Relaxed point defects in LiSr3CdAsS3 (R3m)

Each is one defect in a periodic cell, named by the atoms that it adds and removes. Nearby atoms may have rearranged, and its site needn't be the most stable one. Unless it was free, the lattice is the bulk crystal's, which may come from another functional.

One S vacancy (As7Cd7Li7S20Sr21), relaxed in r2SCAN:
62
Lattice="10.8104 -3.7448 0 -19.4587 -3.7448 0 10.8104 -8.7379 -14.1138" pbc="T T T"
Sr 10.807 -11.28 -12.439
Sr -6.443 -11.213 -12.441
Sr -2.163 -11.235 -12.41
Sr 2.169 -11.224 -12.389
Sr 6.475 -11.234 -12.385
Sr 15.14 -11.245 -12.388
Sr 19.417 -11.21 -12.438
S -8.648 -10.016 -10.756
S 12.949 -9.971 -10.752
S -4.333 -9.996 -10.709
S -0.002 -9.973 -10.713
S 4.325 -9.986 -10.683
S 8.672 -9.972 -10.748
S 17.306 -9.99 -10.708
Sr -0.001 -12.483 -8.944
Sr -6.491 -8.749 -8.937
Sr -2.16 -8.739 -8.934
Sr 2.162 -8.73 -8.937
Sr 6.489 -8.736 -8.927
Sr 10.814 -8.735 -8.948
Sr 15.129 -8.739 -8.928
S -8.651 -7.491 -7.261
S -2.161 -11.231 -7.243
S -4.33 -7.493 -7.249
S 0.005 -7.493 -7.247
S 4.325 -7.489 -7.238
S 8.655 -7.479 -7.246
S 12.968 -7.493 -7.236
Sr -4.354 -9.972 -5.46
Sr -10.781 -6.262 -5.451
Sr -6.518 -6.258 -5.452
Sr 2.163 -6.275 -5.457
Sr -2.16 -6.241 -5.494
Sr 6.516 -6.22 -5.46
Sr 10.812 -6.208 -5.45
As -2.168 -8.735 -3.577
As -4.319 -4.989 -3.578
As 0 -4.999 -3.573
As 4.325 -4.993 -3.57
As -6.608 -8.668 -3.464
As -8.647 -5.134 -3.464
As 8.77 -4.922 -3.463
Cd -4.354 -7.501 -2.777
Cd 0.025 -7.511 -2.775
Cd -6.511 -3.762 -2.776
Cd 6.513 -3.757 -2.775
Cd -2.158 -3.713 -2.775
Cd 2.16 -3.715 -2.774
Cd -8.648 -7.49 -1.831
Li -12.984 -4.984 -0.933
Li -4.312 -4.986 -0.934
Li -0.002 -5.007 -0.931
Li 4.325 -4.993 -0.914
Li -8.646 -4.683 -0.942
Li -2.434 -1.401 -0.943
Li 2.431 -1.406 -0.943
S -15.109 -3.764 -0.022
S -2.191 -3.757 -0.019
S 2.182 -3.759 -0.019
S 6.465 -3.756 -0.019
S -10.808 -3.716 -0.019
S -6.483 -3.722 -0.019
